Relaxed structures: R3m NiS(02-21) on Cmc21 BaZnF4(010)

3 cells of NiS(02-21) on 4 of BaZnF4(010), with [10-1-2] along [001]; the film is strained by +1.5% and −1.9% in the plane and +0.4% along its normal. The learned potential PET-MAD placed the film on the substrate, for up to three pairs of terminations. DFT then relaxed up to 6 Å on each side of the interface, with the rest of the substrate held and the rest of the film rigid, and the same atoms of each slab alone.

The interface (24 Ba, 96 F, 45 Ni, 45 S and 24 Zn atoms), relaxed in r2SCAN+rVV10:
234
Lattice="0 5.7647 0 -16.8513 0 0 0 0 46.08" pbc="T T F"
F -14.747 4.337 6.524
F -10.534 4.337 6.524
F -6.321 4.337 6.524
F -2.108 4.337 6.524
F -14.745 1.526 6.952
F -10.532 1.526 6.952
F -6.319 1.526 6.952
F -2.107 1.526 6.952
Ba -12.641 2.943 7.464
Ba -8.428 2.943 7.464
Ba -4.216 2.943 7.464
Ba -0.003 2.943 7.464
Zn -14.745 5.641 7.962
Zn -10.532 5.641 7.962
Zn -6.32 5.641 7.962
Zn -2.107 5.641 7.962
F -12.638 5.594 8.217
F -8.425 5.594 8.217
F -4.212 5.594 8.217
F 0.001 5.594 8.217
F -14.744 3.821 9.048
F -10.531 3.821 9.048
F -6.318 3.821 9.048
F -2.105 3.821 9.048
F -14.744 0.862 9.711
F -10.531 0.862 9.711
F -6.318 0.862 9.711
F -2.105 0.862 9.711
F -12.637 2.649 10.451
F -8.425 2.649 10.451
F -4.212 2.649 10.451
F 0.001 2.649 10.451
Zn -14.745 2.677 10.646
Zn -10.532 2.677 10.646
Zn -6.319 2.677 10.646
Zn -2.106 2.677 10.646
Ba -12.639 5.754 11.427
Ba -8.426 5.754 11.427
Ba -4.213 5.754 11.427
Ba 0 5.754 11.427
F -14.745 4.236 11.816
F -10.532 4.236 11.816
F -6.319 4.236 11.816
F -2.106 4.236 11.816
F -14.745 1.475 12.22
F -10.532 1.475 12.22
F -6.319 1.475 12.22
F -2.106 1.475 12.22
F -12.639 4.358 13.648
F -8.426 4.358 13.648
F -4.213 4.358 13.648
F 0 4.358 13.648
F -12.639 1.354 14.052
F -8.426 1.354 14.052
F -4.213 1.354 14.052
F 0 1.354 14.052
Ba -14.745 2.872 14.441
Ba -10.532 2.872 14.441
Ba -6.319 2.872 14.441
Ba -2.106 2.872 14.441
Zn -12.639 5.557 15.234
Zn -8.426 5.557 15.234
Zn -4.213 5.557 15.234
Zn 0 5.557 15.234
F -14.745 5.519 15.407
F -10.532 5.519 15.407
F -6.319 5.519 15.407
F -2.106 5.519 15.407
F -12.639 3.696 16.116
F -8.426 3.696 16.116
F -4.213 3.696 16.116
F 0 3.696 16.116
F -12.639 0.813 16.915
F -8.426 0.813 16.915
F -4.213 0.813 16.915
F 0 0.813 16.915
F -14.745 2.636 17.624
F -10.532 2.636 17.624
F -6.319 2.636 17.624
F -2.106 2.636 17.624
Zn -12.639 2.674 17.797
Zn -8.426 2.674 17.797
Zn -4.213 2.674 17.797
Zn 0 2.674 17.797
Ba -14.745 5.754 18.59
Ba -10.532 5.754 18.59
Ba -6.319 5.754 18.59
Ba -2.106 5.754 18.59
F -12.639 4.236 18.979
F -8.426 4.236 18.979
F -4.213 4.236 18.979
F 0 4.236 18.979
F -12.639 1.475 19.384
F -8.426 1.475 19.384
F -4.213 1.475 19.384
F 0 1.475 19.384
F -14.745 4.358 20.811
F -10.532 4.358 20.811
F -6.319 4.358 20.811
F -2.106 4.358 20.811
F -14.745 1.354 21.215
F -10.532 1.354 21.215
F -6.319 1.354 21.215
F -2.106 1.354 21.215
Ba -16.842 2.872 21.618
Ba -12.634 2.872 21.608
Ba -8.435 2.87 21.621
Ba -4.213 2.863 21.633
Zn -14.721 5.566 22.408
Zn -10.556 5.559 22.406
Zn -6.324 5.568 22.378
Zn -2.104 5.552 22.374
F -16.818 5.542 22.632
F -8.455 5.547 22.599
F -4.226 5.531 22.596
F -12.634 5.551 22.57
F -2.091 3.699 23.205
F -14.685 3.716 23.277
F -10.54 3.709 23.303
F -6.379 3.787 23.341
F -2.111 0.947 23.95
F -6.355 0.953 23.985
F -14.692 0.913 24.084
F -10.563 0.908 24.062
F -16.831 2.707 24.711
F -4.226 2.705 24.718
F -8.436 2.708 24.847
F -12.634 2.63 24.918
Zn -2.097 2.745 24.949
Zn -14.752 2.744 25.023
Zn -10.519 2.694 25.062
Zn -6.318 2.772 25.054
Ba -8.377 5.715 25.539
Ba -4.232 0.136 25.561
Ba -0.029 0.072 25.563
F -2.177 4.48 25.743
Ba -12.651 0.086 25.767
F -14.755 4.442 25.93
F -10.602 4.386 25.962
F -6.251 4.395 26.115
F -6.27 1.522 26.517
F -2.029 1.539 26.461
F -10.342 1.366 26.613
F -14.969 1.657 26.687
S -12.568 2.278 28.38
S -9.104 3.432 28.352
S -1.381 4.122 28.449
Ni -9.639 1.442 28.738
Ni -14.624 2.593 28.731
S -7.646 0.434 28.915
S -3.796 0.821 28.902
Ni -3.381 4.423 28.93
S -14.904 4.789 28.879
Ni -1.802 2.173 29.33
Ni -13.098 0.435 29.433
Ni -5.853 1.697 29.385
Ni -11.023 3.583 29.377
Ni -0.12 5.571 29.433
Ni -7.397 4.085 29.469
S -16.429 1.889 29.736
S -5.227 3.769 29.741
S -10.915 5.746 29.733
Ni -8.057 1.858 30.548
Ni -2.508 0.133 30.587
Ni -13.811 3.991 30.565
S -11.849 3.249 31.415
S -13.642 0.143 31.541
S -6.148 1.333 31.524
S -2.373 2.108 31.468
S -8.069 3.846 31.538
S -0.622 5.202 31.521
Ni -10.151 4.794 31.736
Ni -15.767 1.002 31.769
Ni -11.585 1.066 31.773
Ni -4.506 2.909 31.77
Ni -0.356 3.018 31.786
Ni -5.988 4.893 31.767
S -9.364 1.056 32.233
S -15.016 3.065 32.248
S -3.78 4.983 32.256
Ni -1.017 1.035 33.118
Ni -6.631 2.939 33.128
Ni -12.244 4.86 33.092
S -15.851 0.478 33.957
S -12.101 1.143 33.973
S -4.617 2.4 33.957
S -0.867 3.065 33.973
S -10.234 4.321 33.957
S -6.484 4.986 33.973
Ni -8.563 0.118 34.264
Ni -4.401 0.222 34.279
Ni -14.18 2.039 34.264
Ni -10.018 2.144 34.279
Ni -2.946 3.961 34.264
Ni -15.636 4.065 34.279
S -2.223 0.211 34.799
S -7.84 2.133 34.799
S -13.457 4.054 34.799
Ni -10.711 0.142 35.534
Ni -16.328 2.064 35.534
Ni -5.094 3.985 35.534
S -14.337 1.521 36.449
S -3.103 3.443 36.449
S -8.72 5.364 36.449
S -4.953 0.241 36.461
S -10.57 2.163 36.461
S -16.187 4.084 36.461
Ni -7.036 1.103 36.8
Ni -2.912 1.261 36.801
Ni -12.653 3.025 36.8
Ni -8.529 3.182 36.801
Ni -1.419 4.947 36.8
Ni -14.146 5.104 36.801
S -0.734 1.222 37.15
S -6.351 3.144 37.15
S -11.969 5.066 37.15
Ni -9.169 1.192 38.121
Ni -14.787 3.114 38.121
Ni -3.552 5.035 38.121
Ni -16.711 0.269 38.933
Ni -5.477 2.191 38.933
Ni -11.094 4.112 38.933
Ni -12.569 0.373 38.963
S -7.15 0.612 39.016
S -3.448 1.336 39.01
Ni -1.335 2.295 38.963
S -12.767 2.533 39.016
S -9.065 3.258 39.01
Ni -6.952 4.216 38.963
S -1.533 4.455 39.016
S -14.682 5.18 39.01
S -10.531 0.288 39.589
S -16.148 2.209 39.589
S -4.914 4.131 39.589

The strained slab of R3m NiS(02-21) alone (45 Ni and 45 S atoms), relaxed in r2SCAN+rVV10:
90
Lattice="0 5.7647 0 -16.8513 0 0 0 0 25.6" pbc="T T F"
S -7.011 0.158 7.117
S -12.628 2.08 7.117
S -1.394 4.001 7.117
Ni -8.959 0.55 7.749
S -3.671 0.798 7.708
Ni -14.577 2.472 7.749
S -9.288 2.719 7.708
Ni -3.342 4.393 7.749
S -14.905 4.641 7.708
Ni -12.996 0.264 8.245
Ni -5.741 1.592 8.179
Ni -1.762 2.185 8.245
Ni -11.358 3.513 8.179
Ni -7.379 4.106 8.245
Ni -0.124 5.435 8.179
S -16.421 1.752 8.567
S -5.187 3.673 8.567
S -10.804 5.595 8.567
Ni -2.515 0.109 9.445
Ni -8.132 2.031 9.445
Ni -13.749 3.953 9.445
S -13.64 0.157 10.336
S -6.223 1.32 10.305
S -2.405 2.079 10.336
S -11.84 3.242 10.305
S -8.022 4 10.336
S -0.606 5.163 10.305
Ni -15.777 0.974 10.612
Ni -11.619 1.069 10.63
Ni -4.543 2.895 10.612
Ni -0.385 2.991 10.63
Ni -10.16 4.817 10.612
Ni -6.002 4.912 10.63
S -9.422 1.124 11.099
S -15.039 3.046 11.099
S -3.805 4.967 11.099
Ni -1.041 1.004 11.945
Ni -6.658 2.925 11.945
Ni -12.275 4.847 11.945
S -15.882 0.457 12.801
S -12.131 1.122 12.817
S -4.647 2.379 12.801
S -0.897 3.044 12.817
S -10.264 4.301 12.801
S -6.514 4.965 12.817
Ni -8.593 0.097 13.109
Ni -4.432 0.201 13.123
Ni -14.21 2.018 13.109
Ni -10.049 2.123 13.123
Ni -2.976 3.94 13.109
Ni -15.666 4.045 13.123
S -2.253 0.19 13.643
S -7.87 2.112 13.643
S -13.487 4.034 13.643
Ni -10.741 0.121 14.379
Ni -16.358 2.043 14.379
Ni -5.124 3.965 14.379
S -4.983 0.22 15.306
S -14.367 1.501 15.294
S -10.6 2.142 15.306
S -3.133 3.422 15.294
S -16.217 4.063 15.306
S -8.75 5.344 15.294
Ni -7.066 1.083 15.645
Ni -2.942 1.24 15.646
Ni -12.683 3.004 15.645
Ni -8.559 3.162 15.646
Ni -1.449 4.926 15.645
Ni -14.177 5.083 15.646
S -0.765 1.202 15.994
S -6.382 3.123 15.994
S -11.999 5.045 15.994
Ni -9.2 1.171 16.965
Ni -14.817 3.093 16.965
Ni -3.583 5.014 16.965
Ni -16.741 0.249 17.777
Ni -12.6 0.352 17.808
Ni -5.507 2.17 17.777
Ni -1.365 2.274 17.808
Ni -11.124 4.092 17.777
Ni -6.982 4.196 17.808
S -7.18 0.591 17.861
S -3.479 1.316 17.855
S -12.797 2.512 17.861
S -9.096 3.237 17.855
S -1.563 4.434 17.861
S -14.713 5.159 17.855
S -10.561 0.267 18.433
S -16.178 2.189 18.433
S -4.944 4.11 18.433
